Relaxed structures from a DFT study of an O vacancy holding one H in amorphous In-Ga-Zn oxide (In:Ga:Zn = 1:3:2)

They can include metastable forms and reference structures, such as a clean host or a free molecule. Learned potentials proposed many of the starting structures, and made any amorphous part.

A periodic cell (Ga36HIn12O95Zn24, charge +1), relaxed in r2SCAN:
168
Lattice="12.8947 0 0 0 12.8947 0 0 0 12.8947" pbc="T T T"
O 11.668 0.183 0.166
O 9.284 10.791 0.192
O 9.66 2.937 0.302
Ga 10.71 4.45 0.269
O 6.098 6.847 0.271
O 11.139 8.436 0.344
O 6.466 12.544 0.574
O 3.168 7.335 0.677
O 7.062 2.85 0.781
Zn 3.496 3.132 0.765
Ga 0.706 4.898 0.903
O 12.224 3.688 1.008
In 4.98 8.416 1.097
In 6.596 5.011 1.227
O 4.197 10.36 1.246
O 0.879 9.702 1.292
Zn 2.334 11.153 1.256
Ga 6.211 1.294 1.42
O 10.213 5.718 1.51
Ga 7.867 11.661 1.523
O 9.095 0.169 1.626
O 0.228 6.56 1.579
Ga 10.027 9.643 1.581
O 2.228 4.315 1.697
Ga 11.404 7.104 1.715
Zn 1.717 7.886 1.758
Ga 10.868 12.613 1.773
O 0.832 1.472 1.944
O 4.554 1.901 1.965
Zn 8.823 2.09 2.079
O 11.263 10.881 2.193
O 8.341 9.948 2.374
O 5.075 4.568 2.672
In 12.175 2.527 2.903
O 7.834 5.368 2.919
O 10.862 8.373 2.922
Zn 4.639 11.449 2.921
O 2.86 12.193 2.887
O 7.159 1.475 3.036
O 4.964 7.736 3.083
O 6.517 11.582 3.124
Zn 2.251 1.098 3.182
Ga 9.612 4.997 3.179
O 11.262 0.607 3.333
O 10.02 3.165 3.311
In 12.683 9.792 3.313
Ga 4.746 2.906 3.533
Ga 1.937 4.245 3.5
Ga 4.474 6.046 3.59
O 1.413 8.497 3.6
O 0.13 4.267 3.77
O 2.919 2.796 4.024
O 2.681 5.853 3.993
Ga 7.639 10.366 4.08
O 0.659 11.487 4.213
O 10.779 5.902 4.296
Ga 7.298 0.422 4.534
O 8.588 11.949 4.537
Ga 12.458 0.011 4.611
Zn 4.548 8.821 4.615
O 0.371 1.624 4.659
Zn 7.205 5.693 4.74
O 4.027 10.657 4.725
Ga 1.805 7.278 4.881
Ga 2.394 11.519 4.949
In 10.422 7.853 5.045
O 5.52 2.383 5.071
O 5.326 5.752 5.21
O 11.614 9.642 5.22
Ga 12.229 5 5.31
O 8.938 9.441 5.261
Zn 9.476 2.824 5.364
O 6.39 9.471 5.425
O 2.703 0.322 5.646
O 8.268 4.348 5.662
O 8.296 6.972 5.729
In 10.03 11.161 5.745
O 0.391 6.562 5.758
O 3.361 7.791 5.767
O 8.113 1.504 5.892
O 6.093 12.596 5.868
Zn 6.853 3.182 6.243
O 10.852 3.965 6.217
O 11.745 12.231 6.204
In 1.432 2.103 6.336
Zn 5.235 10.91 6.295
In 4.449 1.146 6.41
Ga 7.697 8.531 6.391
O 1.788 10.51 6.53
Ga 4.323 6.437 6.6
Zn 12.809 10.329 6.56
O 0.45 4.039 6.654
Zn 9.415 5.546 6.801
O 10.781 7.071 6.967
O 3.217 2.69 7.078
Zn 1.118 5.708 7.464
In 7.346 0.192 7.592
O 3.085 5.53 7.605
O 9.215 11.834 7.589
Ga 11.797 3.166 7.664
O 0 1.6 7.79
Zn 11.235 0.234 7.883
O 5.509 7.015 7.867
O 6.33 3.851 7.956
O 4.343 10.651 7.972
O 10.336 1.933 8.092
O 8.317 8.877 8.116
Ga 2.628 9.989 8.07
O 5.431 1.062 8.196
Ga 11.838 7.668 8.332
O 12.306 9.507 8.292
Ga 3.183 3.901 8.412
Zn 6.74 5.589 8.584
O 8.675 5.907 8.708
O 2.863 8.3 8.693
Ga 8.531 10.627 8.811
O 6.832 11.292 8.837
O 0.358 6.662 8.924
O 11.665 4.29 9.097
O 7.716 1.46 9.154
Ga 6.13 2.477 9.2
Ga 4.406 7.44 9.36
Ga 8.903 7.628 9.395
O 1.734 3.533 9.479
Ga 5.315 10.536 9.55
O 11.987 12.319 9.499
Zn 0.364 1.041 9.64
Ga 9.376 1.93 9.636
O 1.747 10.686 9.631
Ga 12.779 10.658 9.676
O 4.358 3.386 9.773
O 10.684 7.501 9.796
O 2.205 0.565 9.928
Zn 10.086 5.037 9.871
Zn 1.629 7.601 10.071
O 5.453 8.754 10.161
O 5.926 6.085 10.383
O 9.311 10.473 10.399
Zn 2.856 2.263 10.581
O 9.246 3.479 10.633
In 0.177 4.243 10.613
O 3.274 6.582 10.596
Ga 2.629 11.925 10.799
O 4.415 11.403 10.926
O 9.789 0.782 11.006
O 6.521 3.154 10.98
Ga 5.243 4.488 11.022
O 8.181 7.871 11.053
O 12.698 2.163 11.271
O 12.158 10.518 11.421
Zn 11.607 7.242 11.464
Ga 6.407 7.662 11.48
In 10.532 11.835 11.46
O 11.284 5.315 11.644
O 0.476 8.029 11.563
Zn 8.272 9.672 11.867
Zn 10.947 1.826 12.135
Ga 8.042 3.355 12.067
O 1.367 5.175 12.107
Ga 3.055 5.997 12.316
O 2.663 2.015 12.418
O 1.837 11.996 12.475
O 4.366 4.648 12.618
H 7.895 4.973 12.596
O 6.407 9.452 12.58
Zn 5.307 11.143 12.644
Ga 12.812 9.376 12.665
In 0.905 0.999 12.837

A periodic cell (Ga36HIn12O95Zn24, charge +1), relaxed in HSE06:
168
Lattice="12.8947 0 0 0 12.8947 0 0 0 12.8947" pbc="T T T"
O 11.668 0.168 0.172
O 9.286 10.786 0.201
O 9.668 2.94 0.293
Ga 10.705 4.454 0.273
O 6.097 6.833 0.28
O 11.132 8.448 0.35
O 6.473 12.542 0.586
O 3.16 7.337 0.657
O 7.084 2.847 0.798
Zn 3.493 3.133 0.757
Ga 0.7 4.902 0.896
O 12.218 3.698 1.013
In 4.967 8.399 1.09
In 6.633 5.024 1.247
O 4.196 10.344 1.245
O 0.865 9.705 1.28
Zn 2.336 11.146 1.254
Ga 6.221 1.292 1.425
O 10.219 5.721 1.514
Ga 7.867 11.666 1.547
O 9.102 0.163 1.64
O 0.215 6.559 1.563
Ga 10.033 9.65 1.592
O 2.214 4.312 1.689
Ga 11.4 7.114 1.705
Zn 1.699 7.889 1.733
Ga 10.872 12.609 1.777
O 0.828 1.476 1.932
O 4.574 1.918 1.955
Zn 8.824 2.089 2.083
O 11.266 10.882 2.208
O 8.353 9.954 2.382
O 5.1 4.579 2.672
In 12.187 2.526 2.894
O 7.855 5.383 2.923
O 10.871 8.372 2.924
Zn 4.634 11.425 2.922
O 2.857 12.191 2.894
O 7.16 1.455 3.044
O 4.954 7.737 3.074
O 6.518 11.56 3.119
Zn 2.232 1.095 3.193
Ga 9.627 5.002 3.183
O 11.282 0.618 3.322
O 10.026 3.172 3.31
In 12.686 9.794 3.315
Ga 4.753 2.915 3.523
Ga 1.939 4.242 3.488
Ga 4.478 6.048 3.588
O 1.392 8.483 3.586
O 0.135 4.245 3.778
O 2.93 2.802 4.002
O 2.686 5.846 3.973
Ga 7.642 10.366 4.081
O 0.661 11.48 4.224
O 10.779 5.905 4.307
O 8.583 11.947 4.546
Ga 12.462 0.007 4.601
Ga 7.307 0.426 4.551
O 0.404 1.603 4.647
Zn 4.559 8.81 4.624
Zn 7.212 5.709 4.744
O 4.025 10.646 4.728
Ga 1.805 7.266 4.857
In 10.434 7.863 5.038
Ga 2.402 11.527 4.952
O 5.512 2.404 5.071
O 5.327 5.772 5.208
O 11.611 9.654 5.212
Ga 12.23 4.992 5.308
O 8.95 9.445 5.256
Zn 9.47 2.843 5.367
O 6.405 9.474 5.43
O 2.717 0.323 5.654
O 8.264 4.359 5.664
O 0.4 6.542 5.735
O 8.302 6.987 5.729
O 3.356 7.77 5.75
In 10.021 11.164 5.751
O 8.113 1.507 5.902
O 6.092 12.606 5.869
O 10.852 3.974 6.231
O 11.723 12.245 6.183
In 1.422 2.098 6.339
Zn 6.857 3.185 6.251
Zn 5.236 10.915 6.292
In 4.449 1.167 6.399
Ga 7.72 8.545 6.39
Zn 12.811 10.345 6.546
O 1.792 10.527 6.535
Ga 4.31 6.426 6.602
O 0.441 4.029 6.656
Zn 9.419 5.567 6.796
O 10.781 7.105 6.956
O 3.196 2.678 7.084
Zn 1.109 5.714 7.452
In 7.334 0.189 7.595
O 3.071 5.505 7.585
O 9.189 11.82 7.579
Ga 11.796 3.174 7.675
O 0.001 1.609 7.789
Zn 11.255 0.247 7.874
O 5.48 6.986 7.885
O 6.375 3.846 7.979
O 4.343 10.651 7.975
O 10.344 1.935 8.112
O 8.311 8.88 8.123
Ga 2.626 10.007 8.074
O 5.441 1.085 8.171
Ga 11.829 7.706 8.321
O 12.307 9.537 8.283
Ga 3.171 3.892 8.415
Zn 6.745 5.591 8.608
O 8.692 5.914 8.72
O 2.864 8.318 8.688
Ga 8.516 10.63 8.815
O 6.819 11.292 8.835
O 0.349 6.702 8.886
O 11.681 4.283 9.118
O 7.71 1.429 9.169
Ga 6.142 2.474 9.205
Ga 4.394 7.456 9.36
Ga 8.91 7.634 9.401
O 1.74 3.529 9.499
O 12.005 12.327 9.483
Zn 0.381 1.028 9.636
Ga 9.367 1.902 9.642
Ga 5.309 10.531 9.55
O 1.745 10.692 9.636
Ga 12.778 10.672 9.674
O 4.365 3.387 9.76
O 10.688 7.561 9.789
O 2.22 0.558 9.932
Zn 10.078 5 9.877
Zn 1.619 7.603 10.054
O 5.454 8.75 10.162
O 5.933 6.074 10.404
O 9.279 10.495 10.409
Zn 2.876 2.251 10.582
O 9.221 3.452 10.631
In 0.178 4.199 10.634
O 3.267 6.596 10.587
Ga 2.635 11.922 10.804
O 4.416 11.395 10.93
O 9.805 0.761 11.005
O 6.508 3.139 10.997
Ga 5.24 4.481 11.023
O 8.175 7.871 11.052
O 12.704 2.145 11.285
Zn 11.617 7.227 11.438
O 12.148 10.529 11.415
Ga 6.408 7.649 11.486
In 10.512 11.817 11.481
O 11.27 5.308 11.643
O 0.466 8.043 11.554
Zn 8.263 9.666 11.879
Zn 10.946 1.804 12.144
Ga 8.035 3.34 12.073
O 1.345 5.182 12.098
Ga 3.04 5.999 12.297
O 2.656 2.012 12.418
O 1.844 12.006 12.477
O 4.328 4.646 12.588
H 7.894 4.97 12.606
O 6.394 9.427 12.585
Ga 12.792 9.379 12.657
Zn 5.313 11.132 12.651
In 0.912 0.994 12.839

A periodic cell (Ga36HIn12O95Zn24, net moment 1 μB), relaxed in r2SCAN:
168
Lattice="12.8947 0 0 0 12.8947 0 0 0 12.8947" pbc="T T T"
Ga 7.765 7.885 0.065
O 11.66 0.182 0.162
O 9.184 10.743 0.239
O 9.656 2.882 0.349
Ga 10.729 4.388 0.279
O 11.156 8.38 0.34
O 6.945 2.859 0.589
O 6.364 6.806 0.635
O 6.454 12.541 0.551
Zn 3.523 3.181 0.659
Ga 0.717 4.907 0.88
O 12.267 3.663 0.998
O 3.2 7.162 0.957
In 4.928 8.357 1.057
O 4.151 10.319 1.154
Zn 2.301 11.146 1.185
In 6.682 4.874 1.327
O 0.863 9.704 1.259
Ga 6.222 1.306 1.363
O 10.241 5.657 1.532
Ga 9.938 9.554 1.545
Ga 7.855 11.572 1.473
O 9.083 0.113 1.626
O 0.228 6.553 1.579
O 2.248 4.31 1.653
Ga 11.397 7.078 1.744
Ga 10.861 12.542 1.739
Zn 1.681 7.91 1.79
O 0.857 1.481 1.941
O 4.553 1.944 1.911
Zn 8.947 2.005 2.12
O 11.238 10.796 2.121
O 8.301 9.902 2.445
O 5.052 4.59 2.653
O 2.93 12.252 2.667
In 12.216 2.518 2.928
O 10.81 8.341 2.929
Zn 4.635 11.458 2.868
Zn 2.43 1.135 2.953
O 7.188 1.541 2.952
O 7.904 5.216 2.993
O 4.976 7.804 3.091
O 6.509 11.607 3.122
Ga 9.696 4.955 3.23
O 11.302 0.548 3.274
O 10.097 3.122 3.349
In 12.647 9.794 3.311
Ga 4.721 2.944 3.498
Ga 1.959 4.287 3.462
Ga 4.496 6.106 3.563
O 1.397 8.533 3.622
O 0.163 4.298 3.769
O 2.896 2.792 3.98
O 2.702 5.888 3.967
Ga 7.622 10.338 4.141
O 0.713 11.502 4.161
O 10.832 5.924 4.309
Ga 7.277 0.406 4.413
O 8.576 11.954 4.518
Ga 12.49 0.008 4.579
Zn 4.536 8.903 4.582
O 3.974 10.733 4.697
O 0.197 1.694 4.755
Zn 7.238 5.679 4.769
Ga 1.856 7.313 4.887
O 5.508 2.381 5.004
In 10.305 7.876 5.071
Ga 2.344 11.497 5.08
O 5.346 5.758 5.171
O 11.581 9.633 5.198
Ga 12.293 5.058 5.328
Zn 9.542 2.828 5.411
O 6.334 9.489 5.413
O 8.846 9.461 5.405
O 2.656 0.33 5.664
O 8.324 4.347 5.717
O 8.354 6.985 5.672
In 10.021 11.153 5.709
O 8.127 1.523 5.784
O 0.474 6.594 5.793
O 3.408 7.848 5.768
O 6.076 12.667 5.769
Zn 6.839 3.207 6.133
O 10.92 3.985 6.219
Zn 5.275 10.972 6.249
O 11.77 12.198 6.157
In 1.45 2.153 6.29
In 4.441 1.146 6.372
Ga 7.428 8.335 6.521
Ga 4.496 6.599 6.62
Zn 12.726 10.296 6.599
O 1.718 10.426 6.558
O 0.53 4.107 6.668
Zn 9.471 5.557 6.821
O 3.247 2.732 7.021
O 10.849 7.03 6.957
O 6.022 7.304 7.423
In 7.419 0.298 7.455
Zn 1.271 5.755 7.475
O 3.288 5.623 7.617
O 9.3 11.891 7.57
Ga 11.862 3.207 7.66
Zn 11.28 0.251 7.805
O 0.053 1.659 7.79
O 6.25 3.915 7.813
O 4.173 10.996 7.858
O 5.487 1.109 8.125
O 10.382 1.952 8.065
O 8.367 8.811 8.147
Ga 2.644 9.995 8.081
Ga 3.32 3.948 8.348
O 12.241 9.498 8.324
Zn 6.762 5.662 8.393
Ga 11.861 7.636 8.35
O 6.791 11.351 8.409
Ga 8.482 10.618 8.617
O 8.697 5.865 8.742
O 3.152 8.359 8.719
O 0.507 6.789 8.895
O 7.744 1.532 9.085
Ga 6.17 2.566 9.098
O 11.736 4.365 9.073
Ga 5.253 10.925 9.339
O 12.061 12.319 9.373
O 1.854 3.706 9.468
Ga 8.899 7.581 9.48
Zn 0.347 1.004 9.619
Ga 9.422 1.867 9.609
O 4.409 3.305 9.742
O 1.73 10.622 9.67
Ga 12.733 10.659 9.697
O 10.702 7.443 9.819
Ga 4.612 7.729 9.755
O 2.212 0.581 9.852
Zn 10.119 4.997 9.879
O 5.549 6.115 9.883
O 5.678 9.23 9.962
Zn 1.715 7.765 10.077
O 8.82 10.549 10.379
Zn 2.848 2.28 10.514
In 0.221 4.227 10.607
O 9.425 3.371 10.688
O 6.683 3.471 10.77
Ga 2.6 11.96 10.765
O 9.79 0.661 10.943
Ga 5.238 4.602 10.869
O 4.442 11.59 10.889
O 3.353 7.249 11.048
Zn 7.284 9.578 11.034
O 8.079 7.744 11.113
O 12.678 2.162 11.227
O 11.964 10.511 11.391
Zn 11.646 7.212 11.491
O 0.45 8.131 11.514
In 10.211 11.657 11.542
O 11.315 5.281 11.667
Ga 8.089 3.422 12.016
Zn 10.9 1.746 12.09
O 1.384 5.243 12.083
O 2.61 2.06 12.364
Ga 3.053 6.064 12.386
O 1.77 12.008 12.41
O 4.378 4.723 12.48
H 8.066 4.98 12.624
Ga 12.731 9.42 12.656
Zn 5.248 11.184 12.656
In 0.855 1.02 12.826
O 6.504 9.445 12.853

A periodic cell (Ga36HIn12O95Zn24, net moment 1 μB), relaxed in HSE06:
168
Lattice="12.8947 0 0 0 12.8947 0 0 0 12.8947" pbc="T T T"
Ga 7.748 7.855 0.055
O 11.685 0.19 0.191
O 9.669 2.884 0.341
Ga 10.721 4.397 0.28
O 11.143 8.403 0.347
O 9.189 10.753 0.262
O 6.979 2.87 0.606
O 6.356 6.781 0.643
O 6.473 12.544 0.564
Zn 3.516 3.173 0.66
Ga 0.706 4.916 0.876
O 3.188 7.194 0.913
O 12.257 3.683 1.003
In 4.925 8.349 1.059
O 4.162 10.32 1.168
Zn 2.307 11.153 1.195
O 0.847 9.716 1.251
Ga 6.243 1.313 1.366
In 6.707 4.872 1.351
O 10.249 5.665 1.537
Ga 7.869 11.591 1.501
O 9.104 0.118 1.642
O 2.239 4.326 1.64
O 0.213 6.56 1.563
Ga 9.941 9.571 1.567
Ga 11.389 7.095 1.731
Zn 1.663 7.919 1.766
Ga 10.877 12.549 1.751
O 0.856 1.508 1.925
O 4.59 1.962 1.887
Zn 8.957 2.013 2.118
O 11.237 10.806 2.155
O 8.303 9.917 2.453
O 5.071 4.592 2.654
O 2.915 12.258 2.695
In 12.225 2.52 2.916
O 10.813 8.342 2.933
Zn 4.626 11.457 2.88
O 7.204 1.53 2.957
O 7.927 5.222 2.993
Zn 2.328 1.108 3.067
O 4.963 7.796 3.08
O 6.51 11.613 3.135
Ga 9.716 4.961 3.231
O 11.318 0.567 3.281
O 10.111 3.131 3.349
In 12.646 9.792 3.32
Ga 1.961 4.283 3.447
Ga 4.722 2.937 3.478
Ga 4.499 6.099 3.561
O 1.375 8.517 3.609
O 0.169 4.276 3.779
O 2.706 5.882 3.946
O 2.909 2.804 3.962
Ga 7.623 10.345 4.147
O 0.71 11.486 4.184
O 10.832 5.924 4.328
Ga 7.282 0.404 4.423
O 8.578 11.953 4.529
Ga 12.49 0 4.578
Zn 4.551 8.889 4.589
O 0.314 1.646 4.692
O 3.972 10.717 4.702
Zn 7.251 5.689 4.765
Ga 1.859 7.3 4.862
O 5.504 2.395 4.994
In 10.308 7.884 5.071
Ga 2.352 11.496 5.087
O 5.354 5.763 5.161
O 11.574 9.642 5.199
Ga 12.297 5.048 5.328
Zn 9.532 2.838 5.403
O 6.342 9.492 5.418
O 8.849 9.462 5.401
O 2.681 0.331 5.658
O 8.324 4.353 5.714
O 8.362 6.997 5.67
O 3.408 7.823 5.748
In 10.009 11.148 5.719
O 8.123 1.52 5.797
O 0.488 6.572 5.772
O 6.075 12.674 5.772
Zn 6.842 3.205 6.136
O 11.742 12.213 6.14
O 10.925 3.976 6.224
Zn 5.269 10.98 6.246
In 1.44 2.152 6.303
In 4.447 1.169 6.355
Ga 7.427 8.332 6.52
Ga 4.496 6.585 6.61
Zn 12.728 10.311 6.592
O 1.721 10.444 6.569
O 0.522 4.097 6.673
Zn 9.478 5.57 6.81
O 3.23 2.723 7.023
O 10.851 7.054 6.95
O 6.024 7.291 7.404
In 7.405 0.299 7.46
Zn 1.271 5.763 7.463
O 3.29 5.607 7.604
O 9.281 11.877 7.568
Ga 11.855 3.208 7.673
Zn 11.278 0.251 7.804
O 0.044 1.662 7.776
O 6.297 3.914 7.828
O 4.173 10.992 7.864
O 5.497 1.14 8.094
O 10.383 1.947 8.093
Ga 2.639 10.008 8.09
O 8.35 8.813 8.151
Ga 3.305 3.94 8.348
Ga 11.857 7.664 8.342
O 12.252 9.517 8.32
Zn 6.771 5.67 8.406
O 6.781 11.363 8.424
Ga 8.461 10.619 8.622
O 8.718 5.868 8.746
O 3.143 8.368 8.71
O 0.498 6.812 8.864
O 7.732 1.497 9.11
Ga 6.182 2.57 9.101
O 11.745 4.351 9.094
Ga 5.244 10.923 9.343
O 12.094 12.321 9.344
O 1.855 3.697 9.477
Ga 8.909 7.583 9.475
Zn 0.367 0.998 9.608
Ga 9.412 1.833 9.623
O 4.414 3.309 9.724
Ga 4.588 7.725 9.749
O 1.732 10.627 9.682
Ga 12.736 10.667 9.699
O 10.705 7.499 9.81
O 2.228 0.574 9.855
Zn 10.113 4.962 9.887
O 5.538 6.12 9.879
O 5.654 9.223 9.951
Zn 1.695 7.766 10.067
O 8.791 10.54 10.382
Zn 2.867 2.271 10.513
In 0.223 4.192 10.621
O 9.405 3.342 10.686
O 6.668 3.47 10.785
Ga 2.608 11.96 10.774
O 9.815 0.627 10.944
Ga 5.227 4.606 10.859
O 4.447 11.585 10.896
O 3.326 7.226 11.018
Zn 7.261 9.535 11.02
O 8.082 7.724 11.105
O 12.687 2.149 11.232
O 11.953 10.535 11.39
Zn 11.64 7.211 11.476
O 0.428 8.152 11.505
In 10.174 11.624 11.547
O 11.293 5.283 11.663
Ga 8.086 3.425 12.017
Zn 10.907 1.72 12.102
O 1.356 5.249 12.075
O 2.601 2.065 12.357
O 4.34 4.72 12.447
Ga 3.034 6.062 12.37
O 1.787 12.023 12.418
H 8.09 4.988 12.626
Ga 12.713 9.432 12.652
Zn 5.261 11.183 12.671
In 0.868 1.019 12.83
O 6.483 9.405 12.841

A periodic cell (Ga36HIn12O95Zn24, charge -1), relaxed in r2SCAN:
168
Lattice="12.8947 0 0 0 12.8947 0 0 0 12.8947" pbc="T T T"
O 11.545 0.104 0.143
O 9.708 2.922 0.138
O 11.326 8.362 0.243
O 6.583 9.983 0.204
O 9.231 10.659 0.173
Ga 10.691 4.442 0.322
O 6.518 6.993 0.474
O 3.273 7.403 0.542
O 7.224 2.539 0.683
Zn 3.656 3.285 0.746
O 6.202 12.572 0.715
Ga 0.764 4.909 0.845
O 12.281 3.701 0.911
In 5.098 8.473 0.93
O 0.907 9.744 1.165
O 4.087 10.325 1.167
Zn 2.3 11.177 1.163
O 10.213 5.8 1.435
Ga 7.62 11.425 1.398
Ga 6.133 1.313 1.504
Ga 9.899 9.438 1.49
O 8.879 -0.001 1.603
O 0.381 6.564 1.554
Ga 11.535 7.062 1.632
O 2.244 4.292 1.657
In 8.338 7.234 1.669
Zn 1.828 7.964 1.657
Ga 10.655 12.461 1.7
O 0.819 1.459 1.935
O 4.423 1.9 2.045
Zn 8.742 1.993 1.994
O 11.133 10.734 2.101
O 8.293 9.913 2.49
O 4.942 4.505 2.707
Zn 2.493 1.18 2.815
In 12.089 2.524 2.81
Zn 4.64 11.397 2.805
O 2.869 12.194 2.804
O 10.017 3.165 2.984
O 4.96 7.774 2.967
O 11.233 8.255 2.972
O 11.191 0.542 3.149
O 7.069 1.478 3.123
O 8.013 5.905 3.231
In 12.712 9.852 3.163
O 6.477 11.545 3.217
Ga 1.909 4.323 3.441
Ga 4.506 6.056 3.472
O 1.529 8.635 3.495
Ga 4.622 2.979 3.609
O 0.092 4.294 3.682
Ga 9.358 4.716 3.699
O 2.659 5.936 3.907
O 2.73 2.798 4.063
Ga 7.595 10.254 4.149
O 0.621 11.568 4.103
O 10.699 5.808 4.429
Ga 12.333 0.035 4.486
Ga 7.222 0.254 4.464
Zn 4.447 8.804 4.48
O 4.005 10.645 4.638
O 12.793 1.762 4.757
Ga 1.782 7.357 4.755
Ga 2.384 11.575 4.786
O 8.497 11.779 4.752
Zn 7.091 5.738 4.914
In 10.815 7.827 5.005
O 5.335 2.42 5.144
O 8.326 4.149 5.238
Ga 12.207 4.99 5.225
O 5.219 5.899 5.205
O 11.683 9.723 5.176
O 9.004 9.1 5.271
O 2.627 0.358 5.531
O 6.432 9.382 5.485
O 0.276 6.689 5.567
O 3.273 7.889 5.748
In 10.015 10.956 5.827
O 5.968 12.578 5.82
O 8.013 1.394 5.918
In 1.412 2.159 6.047
Zn 6.833 3.125 6.047
O 11.67 12.235 6.096
Zn 9.433 2.658 6.171
Zn 5.211 10.839 6.207
In 4.345 1.088 6.44
O 10.762 4.103 6.409
O 1.821 10.598 6.436
O 7.855 6.6 6.475
Ga 7.74 8.4 6.479
Zn 12.854 10.518 6.479
O 0.424 4.142 6.55
Ga 4.238 6.573 6.632
Zn 9.572 5.656 6.968
O 10.755 7.254 7.006
O 3.082 2.632 7.073
Zn 1.066 5.859 7.305
O 2.975 5.513 7.429
In 7.277 0.116 7.511
O 9.257 11.762 7.614
Zn 11.346 0.29 7.749
O 0.047 1.7 7.698
Ga 11.915 3.258 7.663
O 6.663 3.836 7.837
O 10.303 1.955 7.928
O 5.43 7.021 7.948
O 4.302 10.864 7.901
Ga 2.638 10.092 7.992
O 5.42 1.099 8.152
O 8.332 8.857 8.193
O 12.336 9.668 8.196
Ga 3.068 3.927 8.317
Zn 6.867 5.684 8.333
Ga 11.859 7.864 8.335
O 2.976 8.428 8.632
O 6.815 11.317 8.726
O 0.385 6.811 8.77
Ga 8.493 10.618 8.83
O 8.829 5.907 8.892
O 7.712 1.348 9.09
Ga 6.21 2.502 9.077
O 11.701 4.266 9.148
O 12.128 12.437 9.333
Zn 0.457 1.116 9.535
Ga 9.375 1.792 9.531
O 1.732 3.58 9.514
Ga 4.556 7.683 9.47
Ga 9.013 7.67 9.479
Ga 5.273 10.678 9.483
O 4.382 3.432 9.554
O 1.775 10.775 9.577
Ga 12.805 10.777 9.609
O 10.793 7.787 9.834
O 2.287 0.681 9.863
Zn 1.709 7.67 9.921
Zn 10.08 4.886 9.986
O 5.519 9.029 10.212
O 6.086 5.933 10.354
O 9.143 3.316 10.524
O 3.361 6.657 10.474
O 9.127 10.398 10.467
Zn 2.936 2.344 10.585
In 0.173 4.198 10.686
Ga 2.627 12.031 10.732
O 9.88 0.644 10.847
O 6.446 3.036 10.924
Ga 5.205 4.406 10.906
O 4.415 11.591 10.87
O 12.708 2.123 11.245
O 8.271 7.738 11.157
O 12.147 10.554 11.323
Zn 11.699 7.205 11.432
O 0.579 8.067 11.424
O 11.267 5.289 11.621
In 10.399 11.688 11.562
Ga 7.162 6.419 11.759
Zn 8.008 9.544 11.869
Ga 7.991 3.136 12.018
O 1.362 5.273 12.041
Zn 10.926 1.731 12.057
H 7.972 5.021 12.206
Ga 3.061 6.085 12.175
O 2.686 2.139 12.432
O 4.278 4.701 12.422
O 1.828 12.099 12.406
Ga 12.85 9.382 12.535
Zn 5.155 11.28 12.609
In 0.91 1.081 12.812
